Relaxed structures from a DFT study of S substituting for Si at the coincidence interface of tetragonal MoSi2(110) with N-terminated TiN(111)

They can include metastable forms and reference structures, such as a clean host or a free molecule. Learned potentials proposed many of the starting structures, and made any amorphous part.

A periodic cell (Mo26N36SSi51Ti27), relaxed in r2SCAN with the first 30 atoms held:
141
Lattice="9.0347 0 0 4.4959 7.8367 0 1.022 0.5919 23.6454" pbc="T T T"
Ti 1.481 0.875 19.153
Ti 4.508 0.895 19.246
Ti 7.517 0.874 19.198
Ti 2.994 3.488 19.2
Ti 5.972 3.499 19.177
Ti 9.009 3.476 19.153
Ti 4.486 6.066 19.177
Ti 10.533 6.091 19.246
Ti 7.482 6.087 19.255
N 4.514 2.606 20.216
N 9.011 5.101 20.225
N 6.029 5.245 20.211
N 12.02 5.245 20.216
N 7.388 7.903 20.225
N 10.524 2.616 20.314
N 10.594 7.89 20.313
N 7.52 2.629 20.369
N 13.536 7.84 20.369
Mo 9.047 1.76 21.849
Si 6.799 3.035 22.034
Si 11.227 3.023 22.005
Si 9.047 4.551 21.963
Si 13.53 7.013 22.034
Si 6.929 8.209 21.963
Si 11.17 8.223 22.036
Mo 4.515 1.828 22.251
Mo 6.718 5.645 22.257
Mo 11.346 5.633 22.251
Si 4.536 4.381 22.397
Si 8.975 6.952 22.472
Si 9.085 1.785 0.647
Si 6.895 0.517 0.703
Mo 6.862 3.099 0.732
Mo 4.579 7.041 0.731
Si 2.339 0.528 0.757
Si 4.605 1.797 0.766
Mo 2.323 3.102 0.806
Si 4.617 4.431 0.816
Si 9.134 4.396 0.757
Si 11.362 5.73 0.765
Mo 9.13 7.043 0.81
Si 6.824 5.708 0.853
Mo 3.461 1.143 3.025
Mo 7.979 1.147 2.999
Si 5.738 2.458 3
Si 10.233 2.452 3.013
Si 3.427 3.743 3.021
Si 7.96 3.741 3.008
Mo 5.705 5.064 3.024
Mo 10.223 5.067 3.029
Si 7.985 6.384 3.03
Si 12.497 6.388 2.998
Si 5.68 7.677 3.01
Si 10.221 7.679 3.034
Si 2.326 0.493 5.274
Si 6.859 0.501 5.275
Si 4.564 1.786 5.266
Si 9.076 1.787 5.282
Mo 2.31 3.089 5.272
Mo 6.83 3.096 5.263
Si 4.569 4.409 5.276
Si 9.09 4.408 5.27
Si 6.808 5.704 5.27
Si 11.33 5.709 5.269
Mo 4.558 7.022 5.266
Mo 9.078 7.028 5.268
Mo 3.423 1.139 7.537
Si 5.7 2.469 7.523
Si 3.391 3.732 7.523
Mo 5.673 5.046 7.496
Mo 10.191 5.052 7.485
Si 7.937 6.347 7.496
Si 5.652 7.661 7.539
Si 10.216 7.667 7.517
Mo 7.954 1.141 7.552
Si 10.181 2.441 7.561
Si 7.936 3.744 7.565
Si 12.459 6.357 7.551
Mo 9.104 6.968 9.636
Si 2.377 0.254 9.72
Si 4.734 1.612 9.736
Mo 2.199 3.153 9.706
Si 4.52 4.413 9.687
Mo 6.742 3.144 9.796
Si 9.059 4.489 9.818
Si 6.817 5.654 9.753
Si 11.286 5.676 9.785
Mo 4.565 6.927 9.777
Si 6.87 0.397 9.852
Si 8.941 1.75 9.965
S 3.446 2.211 11.343
Mo 1.454 1.055 11.802
Mo 8.992 3.337 12.033
Si 9.088 6.998 12.123
Si 6.039 3.502 12.205
Si 4.484 6.161 12.187
N 5.866 5.172 12.989
N 7.401 2.719 13.147
N 9.062 5.346 13.065
N 12.201 5.353 13.143
N 7.619 7.745 13.122
N 13.626 7.708 13.142
N 10.561 2.67 13.175
N 10.39 7.779 13.207
N 4.759 2.767 13.273
Ti 10.655 4.441 14.065
Ti 6.03 1.678 14.249
Ti 9.005 1.732 14.193
Ti 3.003 1.798 14.21
Ti 7.633 4.423 14.333
Ti 6.154 7.004 14.271
Ti 11.963 7.037 14.267
Ti 4.508 4.359 14.416
Ti 9.045 6.963 14.562
N 1.536 0.88 15.464
N 4.523 0.916 15.55
N 7.541 0.883 15.512
N 3.009 3.508 15.491
N 9.045 3.5 15.489
N 10.579 6.08 15.534
N 6.051 3.522 15.577
N 4.543 6.121 15.553
N 7.507 6.101 15.572
Ti 7.499 2.592 16.721
Ti 10.554 2.643 16.652
Ti 9.039 5.246 16.75
Ti 12.022 5.237 16.732
Ti 6.069 5.263 16.743
Ti 13.548 7.85 16.704
Ti 4.534 2.609 16.752
Ti 7.527 7.833 16.759
Ti 10.557 7.858 16.792
N 9.026 1.748 17.932
N 2.993 1.764 17.936
N 10.538 4.347 17.943
N 7.529 4.351 17.941
N 6.003 6.985 17.943
N 6.034 1.751 17.971
N 4.501 4.359 17.964
N 9.028 6.976 17.995
N 12.047 6.984 17.955

A periodic cell (Mo26N36SSi51Ti27), relaxed in r2SCAN with the first 30 atoms held:
141
Lattice="9.0347 0 0 4.4959 7.8367 0 1.022 0.5919 23.6454" pbc="T T T"
Ti 1.481 0.875 19.153
Ti 4.508 0.895 19.246
Ti 7.517 0.874 19.198
Ti 2.994 3.488 19.2
Ti 5.972 3.499 19.177
Ti 9.009 3.476 19.153
Ti 4.486 6.066 19.177
Ti 10.533 6.091 19.246
Ti 7.482 6.087 19.255
N 4.514 2.606 20.216
N 9.011 5.101 20.225
N 6.029 5.245 20.211
N 12.02 5.245 20.216
N 7.388 7.903 20.225
N 10.524 2.616 20.314
N 10.594 7.89 20.313
N 7.52 2.629 20.369
N 13.536 7.84 20.369
Mo 9.047 1.76 21.849
Si 6.799 3.035 22.034
Si 11.227 3.023 22.005
Si 9.047 4.551 21.963
Si 13.53 7.013 22.034
Si 6.929 8.209 21.963
Si 11.17 8.223 22.036
Mo 4.515 1.828 22.251
Mo 6.718 5.645 22.257
Mo 11.346 5.633 22.251
Si 4.536 4.381 22.397
Si 8.975 6.952 22.472
Si 6.916 0.519 0.71
Si 9.107 1.788 0.657
Mo 6.884 3.101 0.737
Mo 4.601 7.043 0.738
Si 2.361 0.531 0.766
Si 4.625 1.799 0.77
Mo 2.344 3.104 0.813
Si 4.637 4.432 0.821
Si 9.155 4.399 0.767
Si 11.382 5.731 0.771
Mo 9.149 7.045 0.81
Si 6.845 5.71 0.861
Mo 3.506 1.146 3.031
Mo 8.02 1.152 3.006
Si 5.78 2.465 3.01
Si 10.276 2.46 3.031
Si 3.469 3.749 3.036
Si 8.001 3.748 3.023
Mo 5.746 5.068 3.034
Mo 10.263 5.075 3.034
Si 8.026 6.388 3.045
Si 12.537 6.39 3.009
Si 5.723 7.68 3.019
Si 10.258 7.681 3.043
Si 2.386 0.502 5.293
Si 6.915 0.507 5.282
Si 4.627 1.799 5.269
Si 9.135 1.794 5.289
Mo 2.364 3.101 5.274
Mo 6.892 3.1 5.277
Si 4.634 4.416 5.317
Si 9.149 4.413 5.304
Si 6.871 5.709 5.287
Si 11.387 5.708 5.281
Mo 4.614 7.031 5.273
Mo 9.134 7.024 5.29
Mo 3.504 1.158 7.521
Mo 8.042 1.15 7.548
Mo 5.725 5.04 7.491
Mo 10.284 5.054 7.538
Si 12.539 6.374 7.548
Si 5.746 7.629 7.547
Si 10.283 7.684 7.531
Si 5.772 2.455 7.567
Si 10.26 2.465 7.561
Si 3.484 3.748 7.56
Si 7.979 3.775 7.619
Si 8.006 6.343 7.566
Si 2.383 0.65 9.618
Si 4.681 4.398 9.726
Mo 9.2 7.052 9.691
Si 6.907 0.507 9.789
Mo 2.388 3.144 9.814
Mo 6.862 3.067 9.823
Si 9.076 4.537 9.778
Si 11.404 5.736 9.758
Mo 4.646 6.975 9.782
Si 4.647 1.772 9.851
Si 9.077 1.75 9.939
S 6.9 6.676 10.776
Mo 1.489 0.864 12.011
Mo 8.965 3.333 11.956
Si 9.729 6.689 11.996
Si 3.024 3.513 12.142
Si 6.02 3.49 12.141
Si 4.467 6.105 12.165
N 4.501 2.821 12.982
N 5.836 5.148 13.023
N 12.177 5.149 12.98
N 9.143 5.325 13.021
N 7.319 2.698 13.122
N 10.699 2.728 13.084
N 13.53 7.641 13.112
N 10.461 7.735 13.182
N 7.496 7.935 13.255
Ti 9.008 1.739 14.068
Ti 7.608 4.422 14.238
Ti 6.008 1.657 14.253
Ti 6.043 6.983 14.337
Ti 11.976 6.996 14.32
Ti 3.023 1.733 14.358
Ti 10.502 4.424 14.367
Ti 8.862 7.034 14.365
Ti 4.504 4.363 14.472
N 7.519 0.882 15.445
N 1.467 0.896 15.48
N 4.508 0.896 15.531
N 2.991 3.504 15.544
N 6.009 3.495 15.519
N 9.011 3.482 15.453
N 4.49 6.103 15.544
N 7.49 6.086 15.55
N 10.515 6.109 15.539
Ti 7.508 2.611 16.666
Ti 10.508 2.648 16.683
Ti 6.023 5.25 16.722
Ti 9.009 5.265 16.728
Ti 10.479 7.823 16.743
Ti 13.486 7.843 16.699
Ti 4.491 2.614 16.759
Ti 12.046 5.221 16.771
Ti 7.527 7.84 16.755
N 6.029 1.742 17.942
N 9.005 1.743 17.935
N 2.983 1.755 17.944
N 7.52 4.346 17.923
N 10.507 4.354 17.938
N 5.986 6.983 17.934
N 4.504 4.358 17.974
N 9.005 6.975 17.999
N 12.019 6.995 17.953

A slab (Mo26N36SSi51Ti27, net moment 0.4 μB), relaxed in r2SCAN with the first 30 atoms held:
141
Lattice="9.0347 0 0 4.4959 7.8367 0 0 0 35.65" pbc="T T F"
Ti 1.481 0.875 12.351
Ti 4.508 0.895 12.445
Ti 7.517 0.874 12.396
Ti 2.994 3.488 12.399
Ti 5.972 3.499 12.375
Ti 9.009 3.476 12.351
Ti 4.486 6.066 12.375
Ti 10.533 6.091 12.445
Ti 7.482 6.087 12.453
N 2.892 0.066 13.424
N 4.514 2.606 13.414
N 9.011 5.101 13.424
N 6.029 5.245 13.409
N 12.02 5.245 13.414
N 6.098 0.053 13.511
N 10.524 2.616 13.512
N 0.005 0.003 13.567
N 7.52 2.629 13.567
Mo 9.047 1.76 15.047
Si 2.433 0.372 15.161
Si 6.674 0.386 15.235
Si 2.192 3.023 15.203
Si 6.799 3.035 15.232
Si 9.047 4.551 15.161
Si 4.495 7.013 15.232
Mo 4.515 1.828 15.449
Mo 11.346 5.633 15.449
Mo 6.718 5.645 15.455
Si 4.536 4.381 15.595
Si 8.975 6.952 15.67
N 2.998 0.001 6.501
N 6.01 0.002 6.505
N 9.02 0.001 6.502
N 4.497 2.613 6.504
N 7.507 2.613 6.502
N 10.519 2.613 6.5
N 5.995 5.226 6.502
N 9.007 5.226 6.501
N 12.018 5.227 6.504
Ti 2.991 1.741 7.242
Ti 6 1.741 7.247
Ti 9.014 1.741 7.234
Ti 4.49 4.354 7.247
Ti 7.501 4.354 7.242
Ti 10.512 4.355 7.242
Ti 5.988 6.966 7.242
Ti 9 6.966 7.247
Ti 12.01 6.965 7.247
N 1.497 0.873 8.787
N 4.506 0.868 8.789
N 7.514 0.873 8.792
N 2.989 3.485 8.782
N 6.004 3.486 8.78
N 9.016 3.49 8.787
N 4.491 6.099 8.78
N 7.51 6.103 8.783
N 10.509 6.103 8.789
Ti 3.012 0.008 9.9
Ti 6.017 0.006 9.921
Ti 9.022 0 9.893
Ti 4.508 2.616 9.909
Ti 7.507 2.615 9.893
Ti 10.534 2.622 9.878
Ti 6.01 5.234 9.899
Ti 9.019 5.235 9.9
Ti 12.027 5.234 9.909
N 2.994 1.748 11.124
N 6.013 1.745 11.138
N 9.014 1.741 11.129
N 7.511 4.358 11.121
N 10.519 4.354 11.124
N 5.997 6.973 11.121
N 12.019 6.974 11.138
N 4.494 4.357 11.15
N 9.01 6.972 11.154
Si 10.126 2.385 17.501
Si 3.378 1.129 17.616
Si 7.935 1.116 17.559
Si 5.642 2.396 17.617
Mo 7.901 3.698 17.587
Si 10.174 4.994 17.615
Si 12.4 6.328 17.617
Mo 5.619 7.638 17.588
Mo 3.365 3.702 17.665
Si 5.654 5.028 17.669
Si 7.862 6.307 17.709
Mo 10.166 7.642 17.656
Si 2.241 0.445 19.871
Si 6.777 0.446 19.892
Mo 4.518 1.745 19.887
Mo 9.035 1.754 19.866
Si 2.257 3.061 19.885
Si 6.791 3.064 19.857
Si 4.482 4.349 19.89
Si 9.015 4.348 19.87
Mo 6.76 5.669 19.89
Mo 11.276 5.676 19.886
Si 4.517 6.992 19.858
Si 9.038 6.988 19.896
Si 3.395 1.109 22.146
Si 7.927 1.112 22.133
Si 5.632 2.402 22.135
Mo 3.377 3.71 22.145
Mo 7.899 3.711 22.134
Si 10.167 5.02 22.143
Si 7.874 6.315 22.149
Si 12.401 6.315 22.132
Mo 5.628 7.63 22.137
Mo 10.149 7.63 22.142
Si 10.153 2.399 22.152
Si 5.64 5.02 22.162
Si 2.248 0.437 24.425
Si 6.791 0.453 24.378
Mo 4.509 1.768 24.397
Mo 9.043 1.759 24.399
Si 6.775 3.065 24.406
Si 4.487 4.355 24.444
Si 8.998 4.353 24.409
Mo 6.755 5.662 24.395
Mo 11.285 5.663 24.403
Si 4.512 6.979 24.404
Si 9.031 6.984 24.389
Si 2.254 3.057 24.489
Si 3.506 1.036 26.628
Si 7.89 1.085 26.647
Si 5.643 2.42 26.636
Mo 7.878 3.729 26.617
Si 10.143 5.075 26.578
Si 12.426 6.332 26.645
Mo 5.64 7.599 26.606
Mo 10.17 7.642 26.556
Mo 3.374 3.727 26.733
Si 5.626 5.026 26.715
Si 7.906 6.333 26.71
Si 10.004 2.287 26.828
Si 9.996 6.363 28.641
Mo 2.47 1.622 28.684
Mo 10.036 3.924 28.713
Si 7.782 5.005 28.795
Si 6.603 6.96 28.79
S 3.371 3.746 29.179

A slab (Mo26N36SSi51Ti27, net moment 0.3 μB), relaxed in r2SCAN with the first 30 atoms held:
141
Lattice="9.0347 0 0 4.4959 7.8367 0 0 0 35.65" pbc="T T F"
Ti 1.481 0.875 12.351
Ti 4.508 0.895 12.445
Ti 7.517 0.874 12.396
Ti 2.994 3.488 12.399
Ti 5.972 3.499 12.375
Ti 9.009 3.476 12.351
Ti 4.486 6.066 12.375
Ti 10.533 6.091 12.445
Ti 7.482 6.087 12.453
N 2.892 0.066 13.424
N 4.514 2.606 13.414
N 9.011 5.101 13.424
N 6.029 5.245 13.409
N 12.02 5.245 13.414
N 6.098 0.053 13.511
N 10.524 2.616 13.512
N 0.005 0.003 13.567
N 7.52 2.629 13.567
Mo 9.047 1.76 15.047
Si 2.433 0.372 15.161
Si 6.674 0.386 15.235
Si 2.192 3.023 15.203
Si 6.799 3.035 15.232
Si 9.047 4.551 15.161
Si 4.495 7.013 15.232
Mo 4.515 1.828 15.449
Mo 11.346 5.633 15.449
Mo 6.718 5.645 15.455
Si 4.536 4.381 15.595
Si 8.975 6.952 15.67
N 2.998 0.001 6.501
N 6.01 0.002 6.505
N 9.02 0.001 6.502
N 4.497 2.613 6.504
N 7.507 2.613 6.502
N 10.519 2.613 6.5
N 5.995 5.226 6.502
N 9.007 5.226 6.501
N 12.018 5.227 6.504
Ti 2.991 1.741 7.242
Ti 6 1.741 7.247
Ti 9.014 1.741 7.234
Ti 4.49 4.354 7.247
Ti 7.501 4.354 7.242
Ti 10.512 4.355 7.242
Ti 5.989 6.966 7.242
Ti 9 6.966 7.247
Ti 12.01 6.965 7.247
N 1.497 0.873 8.787
N 4.506 0.868 8.789
N 7.514 0.873 8.792
N 2.989 3.485 8.782
N 6.004 3.486 8.78
N 9.016 3.49 8.787
N 4.491 6.099 8.78
N 7.51 6.104 8.783
N 10.509 6.103 8.789
Ti 3.012 0.008 9.9
Ti 6.017 0.006 9.921
Ti 9.022 0 9.893
Ti 4.508 2.617 9.909
Ti 7.507 2.615 9.893
Ti 10.534 2.622 9.878
Ti 6.01 5.234 9.899
Ti 9.019 5.235 9.9
Ti 12.027 5.234 9.909
N 2.994 1.748 11.124
N 6.013 1.745 11.139
N 9.014 1.741 11.129
N 7.512 4.358 11.121
N 10.519 4.354 11.124
N 5.997 6.973 11.121
N 12.019 6.974 11.139
N 4.494 4.357 11.151
N 9.01 6.972 11.154
Si 10.124 2.384 17.503
Si 3.377 1.128 17.614
Si 7.934 1.115 17.561
Si 5.643 2.395 17.616
Mo 7.9 3.697 17.586
Si 10.173 4.994 17.614
Si 12.4 6.328 17.616
Mo 5.618 7.638 17.588
Mo 3.364 3.702 17.664
Si 5.655 5.028 17.669
Si 7.863 6.307 17.709
Mo 10.166 7.641 17.659
Si 2.241 0.443 19.873
Si 6.776 0.444 19.901
Mo 4.516 1.746 19.886
Mo 9.033 1.752 19.865
Si 2.255 3.058 19.878
Si 6.792 3.062 19.855
Si 4.481 4.348 19.886
Si 9.015 4.347 19.87
Mo 6.762 5.667 19.888
Mo 11.277 5.674 19.888
Si 4.516 6.992 19.858
Si 9.039 6.988 19.897
Si 5.631 2.398 22.127
Si 10.15 2.396 22.136
Mo 3.378 3.702 22.142
Mo 7.899 3.711 22.135
Si 5.643 5.021 22.148
Si 10.166 5.024 22.146
Si 12.396 6.314 22.141
Mo 5.63 7.627 22.135
Mo 10.143 7.636 22.143
Si 3.397 1.104 22.151
Si 7.925 1.109 22.154
Si 7.885 6.319 22.151
Si 2.231 0.435 24.407
Si 6.769 0.437 24.401
Mo 4.519 1.743 24.408
Mo 9.046 1.741 24.397
Si 6.768 3.052 24.39
Si 9.011 4.335 24.4
Si 4.497 4.372 24.39
Mo 6.761 5.67 24.394
Mo 11.276 5.691 24.383
Si 4.512 6.973 24.418
Si 2.234 3.061 24.475
Si 9.023 6.971 24.46
Si 7.931 1.102 26.581
Si 3.326 1.211 26.561
Mo 7.887 3.683 26.584
Mo 3.384 3.773 26.599
Si 10.138 4.96 26.608
Mo 10.156 7.611 26.637
Si 5.63 2.43 26.665
Si 5.654 5.029 26.653
Si 12.398 6.345 26.66
Mo 5.611 7.615 26.66
Si 7.851 6.21 26.754
Mo 10.135 2.34 27.534
Mo 7.708 7.813 28.651
Si 3.719 2.371 28.762
Si 8.835 4.154 28.814
Si 9.832 6.376 28.794
Si 11.337 4.36 28.899
S 0.95 0.428 29.034

A slab (Mo26N36Si52Ti27), relaxed in r2SCAN with the first 30 atoms held:
141
Lattice="9.0347 0 0 4.4959 7.8367 0 0 0 35.65" pbc="T T F"
Ti 1.481 0.875 12.351
Ti 4.508 0.895 12.445
Ti 7.517 0.874 12.396
Ti 2.994 3.488 12.399
Ti 5.972 3.499 12.375
Ti 9.009 3.476 12.351
Ti 4.486 6.066 12.375
Ti 10.533 6.091 12.445
Ti 7.482 6.087 12.453
N 2.892 0.066 13.424
N 4.514 2.606 13.414
N 9.011 5.101 13.424
N 6.029 5.245 13.409
N 12.02 5.245 13.414
N 6.098 0.053 13.511
N 10.524 2.616 13.512
N 0.005 0.003 13.567
N 7.52 2.629 13.567
Mo 9.047 1.76 15.047
Si 2.433 0.372 15.161
Si 6.674 0.386 15.235
Si 2.192 3.023 15.203
Si 6.799 3.035 15.232
Si 9.047 4.551 15.161
Si 4.495 7.013 15.232
Mo 4.515 1.828 15.449
Mo 11.346 5.633 15.449
Mo 6.718 5.645 15.455
Si 4.536 4.381 15.595
Si 8.975 6.952 15.67
N 2.999 0.001 6.501
N 6.01 0.002 6.505
N 9.02 0.001 6.502
N 4.497 2.613 6.504
N 7.507 2.613 6.502
N 10.519 2.613 6.499
N 5.995 5.226 6.502
N 9.007 5.226 6.501
N 12.018 5.227 6.504
Ti 2.991 1.741 7.241
Ti 6 1.741 7.247
Ti 9.014 1.741 7.233
Ti 4.49 4.354 7.247
Ti 7.501 4.354 7.242
Ti 10.512 4.355 7.241
Ti 5.989 6.966 7.242
Ti 9 6.966 7.248
Ti 12.01 6.965 7.247
N 1.497 0.873 8.787
N 4.506 0.868 8.789
N 7.514 0.873 8.792
N 2.989 3.485 8.782
N 6.004 3.486 8.78
N 9.016 3.491 8.787
N 4.491 6.099 8.78
N 7.511 6.104 8.783
N 10.509 6.103 8.789
Ti 3.012 0.008 9.9
Ti 6.017 0.006 9.921
Ti 9.022 0 9.893
Ti 4.508 2.616 9.909
Ti 7.507 2.615 9.893
Ti 10.534 2.622 9.878
Ti 6.01 5.234 9.898
Ti 9.02 5.235 9.9
Ti 12.026 5.234 9.909
N 2.994 1.748 11.124
N 6.013 1.745 11.138
N 9.014 1.741 11.128
N 7.511 4.357 11.121
N 10.52 4.354 11.124
N 5.997 6.973 11.121
N 12.02 6.974 11.139
N 4.494 4.357 11.15
N 9.01 6.972 11.155
Si 10.124 2.385 17.504
Si 3.376 1.129 17.614
Si 7.933 1.116 17.562
Si 5.643 2.396 17.616
Mo 7.9 3.699 17.584
Si 10.172 4.995 17.615
Si 12.4 6.33 17.617
Mo 5.618 7.639 17.585
Mo 3.363 3.703 17.663
Si 5.653 5.029 17.669
Si 7.863 6.308 17.709
Mo 10.166 7.642 17.657
Si 2.24 0.446 19.872
Si 6.776 0.446 19.901
Mo 4.515 1.748 19.884
Mo 9.031 1.754 19.862
Si 2.253 3.06 19.88
Si 6.79 3.063 19.857
Si 9.014 4.349 19.871
Si 4.48 4.351 19.886
Mo 6.761 5.67 19.886
Mo 11.276 5.675 19.886
Si 4.514 6.994 19.861
Si 9.037 6.99 19.898
Si 5.628 2.399 22.129
Si 10.148 2.398 22.142
Mo 3.374 3.707 22.139
Mo 7.896 3.713 22.13
Si 5.641 5.025 22.143
Si 10.163 5.026 22.147
Si 12.394 6.32 22.14
Mo 5.627 7.63 22.129
Mo 10.142 7.637 22.139
Si 3.394 1.107 22.153
Si 7.922 1.111 22.157
Si 7.883 6.322 22.152
Si 2.225 0.439 24.42
Si 6.766 0.444 24.417
Mo 4.516 1.748 24.399
Mo 9.038 1.748 24.393
Si 6.764 3.054 24.386
Si 9.01 4.339 24.403
Si 4.498 4.376 24.385
Mo 6.768 5.671 24.378
Mo 11.273 5.696 24.382
Si 4.507 6.981 24.412
Si 2.233 3.062 24.482
Si 9.021 6.978 24.456
Si 7.96 1.087 26.617
Si 3.329 1.238 26.571
Mo 7.872 3.682 26.574
Mo 3.401 3.796 26.588
Si 5.654 5.022 26.637
Si 10.143 4.987 26.613
Mo 5.627 7.608 26.643
Mo 10.15 7.616 26.645
Si 5.618 2.435 26.671
Si 7.823 6.197 26.744
Si 12.416 6.359 26.655
Mo 10.12 2.362 27.496
Mo 7.809 7.81 28.625
Si 3.628 2.376 28.777
Si 8.868 4.165 28.75
Si 11.349 4.395 28.845
Si 9.909 6.366 28.841
Si 1.041 0.536 29.141

A slab (Mo26N36SSi51Ti27, net moment 1 μB), relaxed in r2SCAN with the first 30 atoms held:
141
Lattice="9.0347 0 0 4.4959 7.8367 0 0 0 35.65" pbc="T T F"
Ti 1.481 0.875 12.351
Ti 4.508 0.895 12.445
Ti 7.517 0.874 12.396
Ti 2.994 3.488 12.399
Ti 5.972 3.499 12.375
Ti 9.009 3.476 12.351
Ti 4.486 6.066 12.375
Ti 10.533 6.091 12.445
Ti 7.482 6.087 12.453
N 2.892 0.066 13.424
N 4.514 2.606 13.414
N 9.011 5.101 13.424
N 6.029 5.245 13.409
N 12.02 5.245 13.414
N 6.098 0.053 13.511
N 10.524 2.616 13.512
N 0.005 0.003 13.567
N 7.52 2.629 13.567
Mo 9.047 1.76 15.047
Si 2.433 0.372 15.161
Si 6.674 0.386 15.235
Si 2.192 3.023 15.203
Si 6.799 3.035 15.232
Si 9.047 4.551 15.161
Si 4.495 7.013 15.232
Mo 4.515 1.828 15.449
Mo 11.346 5.633 15.449
Mo 6.718 5.645 15.455
Si 4.536 4.381 15.595
Si 8.975 6.952 15.67
N 2.998 0.001 6.501
N 6.01 0.002 6.505
N 9.02 0.001 6.502
N 4.497 2.613 6.504
N 7.507 2.613 6.502
N 10.519 2.613 6.5
N 5.995 5.226 6.502
N 9.007 5.226 6.501
N 12.018 5.227 6.504
Ti 2.991 1.741 7.242
Ti 6 1.741 7.247
Ti 9.014 1.741 7.234
Ti 4.49 4.354 7.247
Ti 7.501 4.354 7.242
Ti 10.512 4.355 7.242
Ti 5.988 6.966 7.242
Ti 9 6.966 7.247
Ti 12.01 6.965 7.247
N 1.497 0.873 8.787
N 4.506 0.868 8.789
N 7.514 0.873 8.792
N 2.989 3.485 8.782
N 6.004 3.486 8.78
N 9.016 3.49 8.787
N 4.491 6.099 8.78
N 7.51 6.104 8.783
N 10.509 6.103 8.789
Ti 3.012 0.008 9.9
Ti 6.017 0.006 9.921
Ti 9.022 0 9.893
Ti 4.508 2.617 9.909
Ti 7.507 2.615 9.893
Ti 10.533 2.622 9.878
Ti 6.01 5.234 9.899
Ti 9.019 5.235 9.899
Ti 12.027 5.234 9.909
N 2.994 1.748 11.124
N 6.013 1.745 11.138
N 9.014 1.741 11.129
N 7.511 4.358 11.121
N 10.519 4.354 11.124
N 5.997 6.973 11.121
N 12.019 6.974 11.138
N 4.494 4.357 11.151
N 9.01 6.972 11.154
Si 10.125 2.385 17.5
Si 3.378 1.129 17.616
Si 7.935 1.116 17.559
Si 5.642 2.396 17.616
Mo 7.9 3.698 17.588
Si 10.174 4.995 17.615
Si 12.4 6.328 17.617
Mo 5.618 7.639 17.59
Mo 3.365 3.702 17.666
Si 5.654 5.029 17.668
Si 7.862 6.307 17.708
Mo 10.166 7.641 17.657
Si 2.24 0.445 19.872
Si 6.776 0.446 19.889
Mo 4.517 1.745 19.889
Mo 9.034 1.754 19.867
Si 2.257 3.06 19.883
Si 6.791 3.063 19.858
Si 4.481 4.349 19.888
Si 9.014 4.348 19.869
Mo 6.76 5.668 19.891
Mo 11.277 5.676 19.888
Si 4.518 6.993 19.861
Si 9.039 6.989 19.896
Si 3.395 1.107 22.148
Si 7.923 1.108 22.124
Si 5.63 2.4 22.142
Si 10.15 2.397 22.148
Mo 3.377 3.71 22.145
Mo 7.897 3.71 22.139
Si 10.169 5.022 22.142
Si 7.875 6.318 22.145
Si 12.403 6.318 22.137
Mo 5.629 7.63 22.144
Mo 10.15 7.632 22.144
Si 5.639 5.022 22.156
Si 6.795 0.452 24.393
Mo 9.034 1.749 24.398
Mo 4.511 1.759 24.401
Si 6.768 3.059 24.404
Si 4.483 4.35 24.432
Si 8.993 4.358 24.404
Mo 6.753 5.668 24.403
Mo 11.284 5.665 24.402
Si 4.51 6.986 24.427
Si 9.05 6.994 24.381
Si 2.258 0.437 24.451
Si 2.261 3.059 24.451
Si 10.077 2.333 26.627
Mo 7.855 3.75 26.622
Si 5.602 4.986 26.642
Si 10.136 5.082 26.573
Si 7.944 6.405 26.585
Mo 10.191 7.649 26.568
Si 3.526 1.07 26.741
Si 7.903 1.118 26.71
Si 5.63 2.406 26.67
Mo 3.341 3.735 26.722
Si 12.426 6.329 26.687
Mo 5.664 7.581 26.656
Mo 9.744 3.793 28.604
Si 9.884 6.307 28.626
Mo 2.188 1.618 28.662
Si 7.582 5.427 28.679
S 6.082 7.091 29.149
Si 3.084 3.908 29.169
